Relaxed surfaces of SnCaTe2 (C2/m)

Miller indices refer to the conventional cell with roughly a = 14.9 Å, b = 4.5 Å, c = 7.8 Å, beta = 100.0°. A slab's termination, or an adsorbate's site, needn't be the most stable one. Unless it was free, the lattice is the bulk crystal's, which may come from another functional.

A (101) slab (8 Ca, 8 Sn and 16 Te atoms), relaxed in r2SCAN+rVV10:
32
Lattice="4.494 0 0 0 18.0254 0 0 0 24.5873" pbc="T T F"
Te 2.247 9.056 7.446
Te 2.247 13.496 7.428
Te 2.247 4.508 7.504
Sn 0 6.841 7.623
Ca 0 11.271 7.633
Te 2.247 17.919 7.57
Sn 0 2.424 7.732
Ca 0 15.729 7.719
Sn 2.247 17.928 10.497
Ca 2.247 4.558 10.618
Te 0 6.805 10.579
Ca 2.247 9.031 10.594
Sn 2.247 13.467 10.563
Te 0 2.307 10.695
Te 0 11.304 10.714
Te 0 15.766 10.793
Te 2.247 9.115 13.795
Te 2.247 4.549 13.892
Te 2.247 13.577 13.874
Te 2.247 0.05 14.008
Ca 0 2.298 13.969
Sn 0 11.415 14.024
Ca 0 15.85 13.993
Sn 0 6.953 14.09
Sn 2.247 4.432 16.856
Ca 2.247 9.152 16.868
Sn 2.247 0.015 16.964
Te 0 6.962 17.018
Ca 2.247 13.611 16.955
Te 0 2.348 17.083
Te 0 15.826 17.141
Te 0 11.385 17.16

A (31-1) slab (8 Ca, 8 Sn and 16 Te atoms), relaxed in r2SCAN+rVV10:
32
Lattice="9.0133 0 0 4.505 8.9858 0 0 0 24.5953" pbc="T T F"
Te 10.183 3.347 7.483
Te 5.501 3.367 7.539
Te 5.604 7.841 7.467
Te 10.099 7.852 7.474
Sn 7.944 1.127 7.649
Ca 3.355 1.073 7.692
Ca 3.323 5.643 7.665
Sn 7.99 5.635 7.711
Sn 5.515 3.354 10.48
Sn 5.559 7.844 10.519
Te 7.882 1.13 10.592
Ca 10.152 3.345 10.628
Ca 10.137 7.885 10.627
Te 3.347 5.638 10.748
Te 7.924 5.609 10.674
Te 3.374 1.104 10.779
Te 10.171 3.39 13.816
Te 5.69 7.842 13.847
Te 10.126 7.871 13.921
Ca 3.393 1.15 13.967
Te 5.663 3.365 14.003
Ca 7.913 5.595 13.968
Sn 8.03 1.14 14.115
Sn 3.478 5.636 14.076
Sn 5.601 3.368 16.946
Ca 10.19 3.421 16.903
Ca 5.714 7.837 16.93
Sn 10.06 7.845 16.885
Te 3.363 1.147 17.112
Te 8.044 1.127 17.056
Te 3.433 5.639 17.129
Te 7.951 5.628 17.121

A (001) slab (8 Ca, 8 Sn and 16 Te atoms), relaxed in r2SCAN+rVV10 with the first 14 atoms held:
32
Lattice="7.7895 0 0 -2.5927 8.6059 0 0 0 30.3981" pbc="T T F"
Te 1.991 0.6 12.313
Te 0.695 4.903 12.313
Ca 3.272 3.332 13.275
Ca 1.976 7.635 13.275
Te 5.885 1.773 14.229
Te 4.589 6.076 14.229
Sn 0.703 0.212 15.199
Sn -0.593 4.515 15.199
Te 2.007 2.951 16.157
Te 0.71 7.254 16.157
Sn 4.607 1.388 17.115
Sn 3.311 5.691 17.115
Te 5.918 4.13 18.085
Te 4.622 8.433 18.085
Sn 4.734 8.452 7.879
Te 0.6 2.528 8.502
Te -0.708 6.902 8.454
Sn 2.952 0.911 9.439
Sn 2.056 5.094 9.647
Te 4.518 3.73 10.444
Te 3.286 8.002 10.442
Ca 7.135 2.165 11.322
Ca -1.92 6.446 11.266
Ca 0.77 2.552 19.116
Ca -0.573 6.897 19.116
Te 3.365 0.994 20.003
Te 1.976 5.316 20.17
Ca 4.674 3.698 20.875
Ca 3.377 8.121 20.876
Te -0.625 2.199 21.943
Te 5.797 6.394 21.916
Sn 0.301 4.829 22.655

A (201) slab (12 Ca, 12 Sn and 24 Te atoms), relaxed in r2SCAN+rVV10 with the first 22 atoms held:
48
Lattice="8.9879 0 0 2.247 11.7197 0 0 0 29.6999" pbc="T T F"
Te 4.494 10.901 11.793
Te 8.988 10.901 11.793
Sn 2.247 8.72 12.403
Sn 6.741 8.72 12.403
Te 4.494 6.553 13.018
Te 8.988 6.553 13.018
Sn 2.247 4.386 13.632
Sn 6.741 4.386 13.632
Te 4.494 2.205 14.242
Te 8.988 2.205 14.242
Ca 2.247 0.031 14.869
Ca 6.741 0.031 14.869
Te 2.247 9.598 15.464
Te 6.741 9.598 15.464
Ca 4.494 7.447 16.059
Ca 8.988 7.447 16.059
Te 2.247 5.272 16.686
Te 6.741 5.272 16.686
Sn 4.494 3.091 17.297
Sn 8.988 3.091 17.297
Te 2.247 0.924 17.911
Te 6.741 0.924 17.911
Sn 2.242 2.263 7.746
Te 4.45 0.466 8.157
Te 9.005 0.484 8.159
Sn 4.482 10.254 8.839
Sn 9.017 9.861 8.973
Te 2.21 7.796 9.381
Te 6.777 7.843 9.371
Ca 8.947 5.741 10.067
Ca 4.541 5.76 10.064
Te 2.258 3.559 10.499
Te 6.73 3.584 10.595
Ca 4.516 1.406 11.111
Ca 8.963 1.417 11.113
Sn 2.177 10.501 18.639
Sn 6.816 10.498 18.638
Te 8.995 8.276 19.168
Te 4.488 8.301 19.284
Ca 2.205 6.074 19.677
Ca 6.781 6.084 19.655
Te 4.504 4.046 20.429
Te 8.976 4.012 20.445
Ca 2.258 1.843 20.825
Ca 6.727 1.859 20.839
Te 2.281 11.486 21.58
Te 6.71 11.473 21.587
Sn 4.487 9.665 21.995
